Relaxed structures: Fm-3m BaF2(110) on R-3c LaAlO3(11-20)

3 cells of BaF2(110) on 2 of LaAlO3(11-20), with [1-1-2] along [2-201]; the film is strained by +0.4% and +0.1% in the plane and −0.1% along its normal. The learned potential PET-MAD placed the film on the substrate, for up to three pairs of terminations. DFT then relaxed up to 6 Å on each side of the interface, with the rest of the substrate held and the rest of the film rigid, and the same atoms of each slab alone.

The interface (28 Al, 27 Ba, 54 F, 28 La and 84 O atoms), relaxed in r2SCAN+rVV10:
221
Lattice="-0.0204 7.5582 0 -10.6788 0 0 0 0 51.2" pbc="T T F"
O -7.018 0.018 6.776
O -1.679 0.018 6.776
O -9.016 3.761 6.772
O -3.677 3.761 6.772
La -8.016 1.891 7.741
La -2.677 1.891 7.741
O -10.692 5.671 7.68
La -8.026 5.672 7.699
O -5.353 5.671 7.68
La -2.687 5.672 7.699
O -5.345 1.888 7.804
O -0.005 1.888 7.804
Al -10.479 3.797 7.866
Al -5.139 3.797 7.866
Al -5.572 7.542 7.867
Al -0.233 7.542 7.867
O -6.788 3.825 8.876
O -1.448 3.825 8.876
O -9.264 7.513 8.885
O -3.925 7.513 8.885
O -9.502 3.83 9.376
O -4.162 3.83 9.376
O -6.55 7.504 9.376
O -1.21 7.504 9.376
O -8.012 1.89 10.36
O -2.673 1.89 10.36
Al -8.012 0.007 10.463
Al -2.673 0.007 10.463
La -5.344 1.89 10.467
La -0.005 1.89 10.467
Al -8.017 3.771 10.462
Al -2.678 3.771 10.462
La -5.354 5.671 10.487
La -0.015 5.671 10.487
O -8.025 5.668 10.555
O -2.686 5.668 10.555
O -9.459 0.08 11.68
O -4.12 0.08 11.68
O -6.569 3.7 11.677
O -1.229 3.7 11.677
O -6.806 0.086 11.945
O -1.466 0.086 11.945
O -9.224 3.691 11.945
O -3.884 3.691 11.945
O -5.355 5.669 12.99
O -0.015 5.669 12.99
Al -5.339 0 13.141
Al 0 0 13.141
La -8.014 1.89 13.141
La -2.675 1.89 13.141
Al -5.35 3.779 13.141
Al -0.01 3.779 13.141
La -8.024 5.669 13.141
La -2.685 5.669 13.141
O -5.345 1.89 13.291
O -0.005 1.89 13.291
O -6.76 3.885 14.403
O -1.42 3.885 14.403
O -9.289 7.452 14.403
O -3.95 7.452 14.403
O -9.43 3.885 14.553
O -4.09 3.885 14.553
O -6.619 7.452 14.553
O -1.28 7.452 14.553
O -8.014 1.89 15.665
O -2.675 1.89 15.665
Al -8.009 0 15.815
Al -2.67 0 15.815
La -5.345 1.89 15.815
La -0.005 1.89 15.815
Al -8.019 3.779 15.815
Al -2.68 3.779 15.815
La -5.355 5.669 15.815
La -0.015 5.669 15.815
O -8.024 5.669 15.966
O -2.685 5.669 15.966
O -9.419 0.106 17.078
O -4.08 0.106 17.078
O -6.609 3.673 17.078
O -1.27 3.673 17.078
O -6.75 0.106 17.228
O -1.41 0.106 17.228
O -9.279 3.673 17.228
O -3.939 3.673 17.228
O -5.355 5.669 18.34
O -0.015 5.669 18.34
Al -5.339 0 18.49
Al 0 0 18.49
La -8.014 1.89 18.49
La -2.675 1.89 18.49
Al -5.35 3.779 18.49
Al -0.01 3.779 18.49
La -8.024 5.669 18.49
La -2.685 5.669 18.49
O -5.345 1.89 18.641
O -0.005 1.89 18.641
O -6.805 3.861 19.711
O -1.475 3.853 19.687
O -9.234 7.484 19.686
O -3.904 7.475 19.71
O -4.123 3.862 19.944
O -6.587 7.477 19.944
O -9.472 3.846 19.965
O -1.238 7.492 19.966
O -8.007 1.9 21.123
O -2.685 1.878 21.122
La -0.005 1.89 21.128
La -5.345 1.891 21.174
Al -8.002 3.799 21.181
Al -2.686 3.799 21.163
La -5.355 5.669 21.218
La -0.016 5.668 21.158
Al -8.024 7.538 21.163
Al -2.709 7.538 21.182
O -8.047 5.659 21.27
O -2.66 5.676 21.272
O -9.502 0.051 22.247
O -1.188 3.725 22.248
O -4.146 0.014 22.342
O -6.546 3.764 22.341
O -6.812 0.003 22.675
O -3.878 3.779 22.676
O -1.473 0.039 22.78
O -9.218 3.745 22.779
Al -10.515 0.026 23.722
Al -0.175 3.752 23.722
La -7.938 1.899 23.845
O -5.344 1.889 23.766
La -2.754 1.882 23.846
O -0.018 5.668 23.803
Al -5.24 0.027 23.883
O -10.682 1.89 23.916
Al -5.452 3.752 23.883
La -8.003 5.674 23.912
O -5.356 5.668 23.87
La -2.706 5.665 23.912
O -1.562 3.787 24.87
O -9.15 7.548 24.871
O -6.981 3.795 24.965
O -3.731 7.541 24.965
F -6.461 0.057 25.324
F -4.231 3.727 25.323
Ba -5.351 5.674 26.781
F -0.968 0.644 27.181
F -9.715 3.148 27.178
Ba -9.109 0.625 27.256
Ba -1.574 3.166 27.258
F -2.904 5.325 27.428
F -7.792 6.029 27.44
F -6.063 4.337 29.127
F -4.638 7.006 29.128
Ba -8.801 4.45 29.201
Ba -1.902 6.897 29.201
F -7.914 1.872 29.293
F -2.77 1.917 29.292
Ba -5.343 1.892 29.367
F -0.791 4.45 29.371
F -9.913 6.899 29.369
Ba -8.929 0.624 31.45
F -6.214 0.64 31.438
F -0.926 0.649 31.432
F -9.758 3.138 31.432
F -4.47 3.145 31.438
F -7.978 5.678 31.437
Ba -5.352 5.671 31.386
F -2.727 5.667 31.436
Ba -1.755 3.162 31.45
F -8.012 1.893 33.611
Ba -5.343 1.893 33.611
F -2.673 1.893 33.611
Ba -8.909 4.412 33.611
F -6.239 4.412 33.611
F -0.9 4.412 33.611
F -9.806 6.931 33.611
F -4.466 6.931 33.611
Ba -1.797 6.931 33.611
Ba -8.899 0.633 35.786
F -6.229 0.633 35.786
F -0.89 0.633 35.786
F -9.796 3.152 35.786
F -4.456 3.152 35.786
Ba -1.786 3.152 35.786
F -8.023 5.672 35.786
Ba -5.353 5.672 35.786
F -2.683 5.672 35.786
F -8.012 1.893 37.961
Ba -5.343 1.893 37.961
F -2.673 1.893 37.961
Ba -8.909 4.412 37.961
F -6.239 4.412 37.961
F -0.9 4.412 37.961
F -9.806 6.931 37.961
F -4.466 6.931 37.961
Ba -1.797 6.931 37.961
Ba -8.899 0.633 40.124
Ba -1.787 3.152 40.124
Ba -5.353 5.671 40.124
F -6.224 0.638 40.156
F -0.893 0.633 40.156
F -9.791 3.157 40.156
F -4.459 3.152 40.156
F -8.025 5.672 40.156
F -2.678 5.677 40.156
F -8.017 1.888 42.314
F -2.666 1.901 42.316
F -6.233 4.42 42.316
F -0.905 4.407 42.314
F -9.799 6.939 42.316
F -4.471 6.927 42.314
Ba -5.342 1.892 42.396
Ba -8.909 4.412 42.396
Ba -1.796 6.931 42.396
F -6.296 0.532 44.444
Ba -8.898 0.631 44.367
F -9.863 3.051 44.444
Ba -1.786 3.151 44.367
F -2.75 5.571 44.444
Ba -5.352 5.67 44.367
F -0.823 0.728 44.455
F -4.389 3.248 44.455
F -7.956 5.767 44.455

The strained slab of Fm-3m BaF2(110) alone (27 Ba and 54 F atoms), relaxed in r2SCAN+rVV10:
81
Lattice="-0.0204 7.5582 0 -10.6788 0 0 0 0 30.72" pbc="T T F"
F -6.287 0.543 6.716
F -0.829 0.72 6.712
F -9.854 3.062 6.715
F -4.395 3.239 6.712
F -2.742 5.582 6.717
F -7.961 5.758 6.713
Ba -8.897 0.631 6.78
Ba -1.785 3.151 6.78
Ba -5.351 5.67 6.782
F -8.017 1.885 8.836
Ba -5.341 1.891 8.765
F -2.665 1.9 8.835
Ba -8.908 4.41 8.764
F -6.231 4.418 8.836
F -0.904 4.404 8.836
F -9.798 6.938 8.835
F -4.47 6.924 8.837
Ba -1.794 6.931 8.764
Ba -8.897 0.631 11.028
F -6.225 0.634 10.999
F -0.89 0.632 10.999
F -9.791 3.153 10.999
F -4.457 3.151 10.999
Ba -1.785 3.151 11.028
F -8.023 5.671 10.999
Ba -5.351 5.67 11.029
F -2.679 5.672 10.999
F -8.011 1.891 13.188
Ba -5.341 1.891 13.188
F -2.672 1.891 13.188
Ba -8.908 4.411 13.188
F -6.238 4.411 13.188
F -0.899 4.411 13.188
F -9.804 6.93 13.188
F -4.465 6.93 13.188
Ba -1.795 6.93 13.188
Ba -8.898 0.631 15.363
F -6.228 0.631 15.363
F -0.888 0.631 15.363
F -9.794 3.151 15.363
F -4.455 3.151 15.363
Ba -1.785 3.151 15.363
F -8.021 5.67 15.363
Ba -5.351 5.67 15.363
F -2.682 5.67 15.363
F -8.011 1.891 17.538
Ba -5.341 1.891 17.538
F -2.672 1.891 17.538
Ba -8.908 4.411 17.538
F -6.238 4.411 17.538
F -0.899 4.411 17.538
F -9.804 6.93 17.538
F -4.465 6.93 17.538
Ba -1.795 6.93 17.538
Ba -8.898 0.631 19.7
F -6.223 0.636 19.733
F -0.891 0.631 19.733
F -9.789 3.156 19.733
F -4.458 3.151 19.733
Ba -1.786 3.151 19.7
F -8.024 5.67 19.733
Ba -5.352 5.67 19.7
F -2.677 5.675 19.733
F -8.016 1.886 21.89
F -2.665 1.899 21.893
F -6.231 4.419 21.893
F -0.903 4.406 21.89
F -9.798 6.938 21.893
F -4.47 6.925 21.89
Ba -5.341 1.891 21.973
Ba -8.907 4.41 21.973
Ba -1.795 6.929 21.973
Ba -8.897 0.63 23.943
Ba -1.784 3.149 23.943
Ba -5.351 5.669 23.943
F -6.295 0.531 24.02
F -0.822 0.727 24.031
F -9.861 3.05 24.02
F -4.388 3.246 24.031
F -2.749 5.569 24.02
F -7.955 5.766 24.031

The interface (28 Al, 27 Ba, 54 F, 28 La and 84 O atoms), relaxed in r2SCAN+rVV10:
221
Lattice="-0.0204 7.5582 0 -10.6788 0 0 0 0 51.2" pbc="T T F"
O -8.99 0.021 6.789
O -3.65 0.021 6.789
O -7.043 3.759 6.791
O -1.704 3.759 6.791
La -8.025 5.67 7.73
O -5.355 5.668 7.684
La -2.686 5.67 7.73
O -0.015 5.668 7.684
O -10.682 1.89 7.817
La -8.014 1.893 7.774
O -5.343 1.89 7.817
La -2.674 1.893 7.774
Al -5.569 3.799 7.878
Al -0.229 3.799 7.878
Al -10.48 7.539 7.878
Al -5.141 7.539 7.878
O -9.275 3.832 8.943
O -3.936 3.832 8.943
O -6.774 7.505 8.938
O -1.435 7.505 8.938
O -6.558 3.844 9.368
O -1.219 3.844 9.368
O -9.491 7.489 9.366
O -4.151 7.489 9.366
O -8.014 1.889 10.376
O -2.675 1.889 10.376
Al -8.024 0.007 10.493
Al -2.685 0.007 10.493
La -5.345 1.892 10.498
La -0.006 1.892 10.498
Al -8.004 3.772 10.494
Al -2.665 3.772 10.494
La -5.355 5.67 10.512
La -0.016 5.67 10.512
O -8.023 5.67 10.599
O -2.683 5.67 10.599
O -6.634 0.082 11.786
O -1.295 0.082 11.786
O -9.393 3.697 11.789
O -4.053 3.697 11.789
O -9.291 0.105 11.896
O -3.952 0.105 11.896
O -6.736 3.671 11.895
O -1.396 3.671 11.895
O -5.355 5.669 13.021
O -0.015 5.669 13.021
Al -5.339 0 13.171
Al 0 0 13.171
La -8.014 1.89 13.171
La -2.675 1.89 13.171
Al -5.35 3.779 13.171
Al -0.01 3.779 13.171
La -8.024 5.669 13.171
La -2.685 5.669 13.171
O -5.345 1.89 13.322
O -0.005 1.89 13.322
O -6.76 3.885 14.433
O -1.42 3.885 14.433
O -9.289 7.452 14.433
O -3.95 7.452 14.433
O -9.43 3.885 14.584
O -4.09 3.885 14.584
O -6.619 7.452 14.584
O -1.28 7.452 14.584
O -8.014 1.89 15.695
O -2.675 1.89 15.695
Al -8.009 0 15.846
Al -2.67 0 15.846
La -5.345 1.89 15.846
La -0.005 1.89 15.846
Al -8.019 3.779 15.846
Al -2.68 3.779 15.846
La -5.355 5.669 15.846
La -0.015 5.669 15.846
O -8.024 5.669 15.996
O -2.685 5.669 15.996
O -9.419 0.106 17.108
O -4.08 0.106 17.108
O -6.609 3.673 17.108
O -1.27 3.673 17.108
O -6.75 0.106 17.259
O -1.41 0.106 17.259
O -9.279 3.673 17.259
O -3.939 3.673 17.259
O -5.355 5.669 18.37
O -0.015 5.669 18.37
Al -5.339 0 18.521
Al 0 0 18.521
La -8.014 1.89 18.521
La -2.675 1.89 18.521
Al -5.35 3.779 18.521
Al -0.01 3.779 18.521
La -8.024 5.669 18.521
La -2.685 5.669 18.521
O -5.345 1.89 18.671
O -0.005 1.89 18.671
O -9.311 3.901 19.805
O -3.986 3.897 19.834
O -6.724 7.44 19.834
O -1.398 7.437 19.805
O -6.665 3.872 19.889
O -1.31 3.873 19.92
O -9.4 7.463 19.921
O -4.044 7.464 19.889
O -8.031 1.878 21.07
O -2.66 1.901 21.07
Al -7.971 0.005 21.223
Al -2.656 0.007 21.199
La -5.344 1.89 21.237
La -0.006 1.89 21.17
Al -8.033 3.773 21.199
Al -2.718 3.774 21.223
La -5.355 5.669 21.195
La -0.016 5.669 21.176
O -8.019 5.677 21.36
O -2.689 5.66 21.358
O -1.198 0.083 22.323
O -9.492 3.697 22.324
O -6.558 0.103 22.426
O -4.132 3.679 22.425
O -3.894 0.104 22.681
O -6.795 3.672 22.682
O -9.231 0.07 22.79
O -1.458 3.706 22.789
O -5.358 5.667 23.697
Al -0.169 0.011 23.77
Al -10.521 3.768 23.769
O -0.017 5.668 23.808
Al -5.239 3.785 23.927
La -7.946 5.681 23.868
La -2.763 5.657 23.864
Al -5.469 7.551 23.924
O -10.683 1.889 24
La -7.998 1.898 24.006
O -5.341 1.888 24.049
La -2.693 1.883 24.015
O -9.136 3.837 24.919
O -1.574 7.502 24.92
O -3.71 3.809 25.021
O -6.997 7.534 25.023
F -6.468 3.9 25.356
F -4.241 7.429 25.355
Ba -5.359 1.875 26.806
F -0.972 4.413 27.218
F -9.766 6.902 27.219
F -2.861 1.593 27.331
F -7.85 2.172 27.344
Ba -9.114 4.395 27.302
Ba -1.628 6.92 27.297
F -6.073 0.549 29.148
Ba -8.814 0.655 29.213
Ba -1.906 3.098 29.211
F -4.645 3.199 29.15
F -7.937 5.645 29.336
F -2.804 5.667 29.333
F -0.814 0.657 29.396
F -9.908 3.094 29.399
Ba -5.37 5.652 29.383
Ba -5.36 1.874 31.409
F -7.986 1.882 31.456
F -2.734 1.869 31.454
Ba -8.958 4.386 31.477
F -6.24 4.402 31.454
F -0.953 4.407 31.45
F -9.788 6.903 31.45
F -4.501 6.905 31.454
Ba -1.783 6.922 31.476
Ba -8.917 0.615 33.631
F -6.247 0.615 33.631
F -0.908 0.615 33.631
F -9.813 3.134 33.631
F -4.474 3.134 33.631
Ba -1.804 3.134 33.631
F -8.04 5.654 33.631
Ba -5.371 5.654 33.631
F -2.701 5.654 33.631
F -8.03 1.874 35.806
Ba -5.361 1.874 35.806
F -2.691 1.874 35.806
Ba -8.927 4.394 35.806
F -6.257 4.394 35.806
F -0.918 4.394 35.806
F -9.824 6.913 35.806
F -4.484 6.913 35.806
Ba -1.815 6.913 35.806
Ba -8.917 0.615 37.98
F -6.247 0.615 37.98
F -0.908 0.615 37.98
F -9.813 3.134 37.98
F -4.474 3.134 37.98
Ba -1.804 3.134 37.98
F -8.04 5.654 37.98
Ba -5.371 5.654 37.98
F -2.701 5.654 37.98
Ba -5.361 1.874 40.143
Ba -8.927 4.394 40.143
Ba -1.815 6.913 40.143
F -8.033 1.874 40.175
F -2.686 1.879 40.176
F -6.252 4.399 40.176
F -0.921 4.394 40.175
F -9.819 6.918 40.176
F -4.487 6.913 40.175
F -6.241 0.623 42.336
F -0.913 0.61 42.333
F -9.807 3.142 42.336
F -4.479 3.129 42.333
F -8.045 5.649 42.333
F -2.694 5.662 42.336
Ba -8.916 0.614 42.415
Ba -1.804 3.134 42.415
Ba -5.37 5.653 42.415
Ba -5.36 1.873 44.386
Ba -8.926 4.392 44.386
Ba -1.814 6.912 44.386
F -2.758 1.774 44.463
F -7.964 1.97 44.474
F -6.324 4.293 44.463
F -0.851 4.489 44.474
F -9.891 6.812 44.463
F -4.418 7.009 44.474

The interface (28 Al, 27 Ba, 54 F, 28 La and 84 O atoms), relaxed in r2SCAN+rVV10:
221
Lattice="-0.0204 7.5582 0 -10.6788 0 0 0 0 51.2" pbc="T T F"
O -9.022 0.021 6.798
O -3.682 0.021 6.798
O -9.048 3.772 6.842
O -3.709 3.772 6.842
O -5.52 5.679 7.644
O -0.18 5.679 7.644
La -8.076 1.896 7.785
O -5.452 1.883 7.811
La -2.736 1.896 7.785
O -0.112 1.883 7.811
La -8.083 5.682 7.766
La -2.744 5.682 7.766
Al -10.54 3.81 7.912
Al -5.201 3.81 7.912
Al -10.53 7.535 7.889
Al -5.19 7.535 7.889
O -6.767 3.824 8.994
O -1.428 3.824 8.994
O -6.718 7.517 9.073
O -1.378 7.517 9.073
O -9.435 7.45 9.315
O -4.096 7.45 9.315
O -9.489 3.871 9.383
O -4.15 3.871 9.383
O -8.032 1.891 10.385
O -2.693 1.891 10.385
Al -8.014 0.006 10.51
Al -2.675 0.006 10.51
La -5.359 1.877 10.513
La -0.02 1.877 10.513
Al -8.011 3.773 10.509
Al -2.672 3.773 10.509
La -5.397 5.689 10.537
La -0.058 5.689 10.537
O -7.969 5.666 10.628
O -2.629 5.666 10.628
O -6.587 3.672 11.752
O -1.248 3.672 11.752
O -9.346 0.093 11.863
O -6.683 0.099 11.857
O -4.007 0.093 11.863
O -1.344 0.099 11.857
O -9.243 3.693 11.972
O -3.903 3.693 11.972
O -5.355 5.669 13.037
O -0.015 5.669 13.037
Al -5.339 0 13.187
Al 0 0 13.187
La -8.014 1.89 13.187
La -2.675 1.89 13.187
Al -5.35 3.779 13.187
Al -0.01 3.779 13.187
La -8.024 5.669 13.187
La -2.685 5.669 13.187
O -5.345 1.89 13.338
O -0.005 1.89 13.338
O -6.76 3.885 14.449
O -1.42 3.885 14.449
O -9.289 7.452 14.449
O -3.95 7.452 14.449
O -9.43 3.885 14.6
O -4.09 3.885 14.6
O -6.619 7.452 14.6
O -1.28 7.452 14.6
O -8.014 1.89 15.711
O -2.675 1.89 15.711
Al -8.009 0 15.862
Al -2.67 0 15.862
La -5.345 1.89 15.862
La -0.005 1.89 15.862
Al -8.019 3.779 15.862
Al -2.68 3.779 15.862
La -5.355 5.669 15.862
La -0.015 5.669 15.862
O -8.024 5.669 16.012
O -2.685 5.669 16.012
O -9.419 0.106 17.124
O -4.08 0.106 17.124
O -6.609 3.673 17.124
O -1.27 3.673 17.124
O -6.75 0.106 17.274
O -1.41 0.106 17.274
O -9.279 3.673 17.274
O -3.939 3.673 17.274
O -5.355 5.669 18.386
O -0.015 5.669 18.386
Al -5.339 0 18.537
Al 0 0 18.537
La -8.014 1.89 18.537
La -2.675 1.89 18.537
Al -5.35 3.779 18.537
Al -0.01 3.779 18.537
La -8.024 5.669 18.537
La -2.685 5.669 18.537
O -5.345 1.89 18.687
O -0.005 1.89 18.687
O -9.266 7.45 19.775
O -3.908 7.445 19.764
O -9.371 3.895 19.881
O -6.701 3.894 19.858
O -4.035 3.89 19.897
O -1.36 3.899 19.886
O -6.588 7.445 19.993
O -1.258 7.441 19.988
O -7.982 1.887 21.006
O -2.612 1.898 21.052
Al -7.997 0.032 21.234
Al -2.663 0.011 21.245
La -5.409 1.931 21.213
La -0.031 1.887 21.205
Al -8.024 3.747 21.21
Al -2.706 3.77 21.241
La -5.327 5.668 21.193
La -0.031 5.659 21.188
O -8.016 5.669 21.359
O -2.71 5.663 21.41
O -4.141 0.192 22.347
O -9.454 0.089 22.377
O -9.395 3.657 22.447
O -4.089 3.618 22.505
O -6.717 3.681 22.624
O -1.443 0.102 22.747
O -1.395 3.657 22.697
O -6.817 0.125 22.786
O -0.131 5.654 23.737
O -5.407 5.757 23.744
Al -5.171 0.044 23.8
Al -10.564 3.746 23.79
La -8.011 5.636 23.759
Al -10.569 7.544 23.781
Al -5.32 3.805 23.91
La -2.737 1.953 24.03
La -2.732 5.601 24.014
O -0.107 1.851 24.116
O -5.492 1.817 24.24
La -8.114 1.895 24.369
O -3.654 7.533 24.926
O -9.284 3.868 25.032
O -3.894 3.853 25.039
O -9.215 7.348 25.037
F -6.624 4.013 25.253
F -1.448 5.318 26.277
F -7.746 1.798 26.738
F -2.456 2.349 26.737
Ba -5.207 2.484 26.981
Ba -9.538 5.369 26.996
Ba -2.146 7.534 27.346
F -4.605 0.132 27.539
F -0.217 6.51 28.784
F -9.894 3.729 28.999
F -8.067 6.268 28.986
Ba -9.046 1.248 29.127
F -4.62 3.895 29.09
Ba -1.897 3.919 29.091
F -1.064 1.498 29.241
F -6.434 1.346 29.324
F -2.977 6.275 29.418
Ba -5.547 6.402 29.41
F -8.223 2.59 31.286
F -2.817 2.647 31.273
Ba -9.12 5.101 31.273
F -1.05 5.06 31.35
F -9.845 0.084 31.366
F -4.558 0.126 31.43
Ba -1.837 0.083 31.356
Ba -5.489 2.613 31.37
F -6.463 5.077 31.443
Ba -9.04 1.35 33.533
F -6.37 1.35 33.533
F -1.031 1.35 33.533
F -9.937 3.869 33.533
F -4.597 3.869 33.533
Ba -1.927 3.869 33.533
F -8.164 6.389 33.533
Ba -5.494 6.389 33.533
F -2.824 6.389 33.533
F -9.926 0.09 35.708
F -4.587 0.09 35.708
Ba -1.917 0.09 35.708
F -8.153 2.61 35.708
Ba -5.484 2.61 35.708
F -2.814 2.61 35.708
Ba -9.05 5.129 35.708
F -6.38 5.129 35.708
F -1.041 5.129 35.708
Ba -9.04 1.35 37.882
F -6.37 1.35 37.882
F -1.031 1.35 37.882
F -9.937 3.869 37.882
F -4.597 3.869 37.882
Ba -1.927 3.869 37.882
F -8.164 6.389 37.882
Ba -5.494 6.389 37.882
F -2.824 6.389 37.882
Ba -1.918 0.09 40.045
Ba -5.484 2.609 40.045
Ba -9.05 5.129 40.045
F -9.922 0.095 40.078
F -4.59 0.09 40.078
F -8.156 2.609 40.078
F -2.809 2.615 40.078
F -6.376 5.134 40.078
F -1.044 5.129 40.078
F -1.036 1.345 42.235
F -6.364 1.358 42.238
F -9.93 3.877 42.238
F -4.602 3.864 42.235
F -8.168 6.384 42.235
F -2.818 6.397 42.238
Ba -9.04 1.349 42.317
Ba -1.927 3.869 42.317
Ba -5.494 6.388 42.317
Ba -1.917 0.089 44.288
Ba -5.483 2.608 44.288
Ba -9.049 5.127 44.288
F -4.52 0.185 44.376
F -2.881 2.509 44.365
F -8.087 2.705 44.376
F -6.447 5.028 44.365
F -0.974 5.224 44.376
F -10.014 7.548 44.365
